Relaxed structures: Cu9Al4 with Ag on 7 of 36 Cu sites and Sb on 5 of 16 Al sites

The cell and atoms relaxed within their starting symmetry. The learned potential PET-MAD chose the sites of any additives.

The crystal (Ag7Al11Cu29Sb5), relaxed in r2SCAN:
52
Lattice="9.0488 -0.0885 0.0098 -0.088 9.0293 -0.006 0.0101 -0.0053 9.046" pbc="T T T"
Cu 5.665 8.891 0.135
Cu 8.915 5.641 0.173
Cu 6.151 6.186 0.219
Ag 2.684 2.744 0.523
Al 0.892 0.873 0.965
Al 7.823 7.77 1.251
Cu 7.51 1.288 1.488
Al 7.107 4.11 1.473
Cu 4.568 4.56 1.479
Al 4.089 7.089 1.494
Cu 1.355 7.465 1.486
Al 5.08 2.039 1.813
Al 2.058 5.113 1.87
Ag 3.114 0.327 2.526
Ag 0.374 3.129 2.511
Cu 5.763 8.734 2.614
Cu 8.83 5.796 2.689
Cu 6.137 6.112 2.71
Cu 3.148 3.156 3.063
Cu 0.218 9.01 3.18
Cu 5.554 3.794 3.664
Cu 3.804 5.565 3.666
Al 1.84 7.175 4.001
Sb 7.179 1.722 4.093
Cu 1.527 4.709 4.385
Cu 4.564 1.536 4.452
Sb 7.489 7.38 4.488
Ag 4.404 7.97 4.708
Sb 1.751 1.667 4.797
Ag 7.996 4.436 4.787
Cu 3.629 3.687 5.449
Ag 5.629 5.647 5.71
Cu 2.987 6.032 6.041
Cu 8.939 8.896 5.995
Cu 5.948 3.046 6.109
Cu 0.418 6.449 6.072
Cu 6.374 0.27 6.287
Cu 2.368 8.351 6.375
Cu 8.28 2.378 6.531
Sb 1.38 4.214 7.187
Sb 4.198 1.411 7.256
Cu 7.346 7.248 7.436
Al 4.611 7.348 7.522
Cu 1.355 1.359 7.582
Al 7.341 4.603 7.57
Ag 4.474 4.477 7.965
Al 0.712 7.858 8.122
Al 7.945 0.633 8.171
Cu 6.29 2.501 8.633
Cu 2.549 6.211 8.642
Cu 2.947 8.76 8.947
Cu 8.811 2.929 8.991
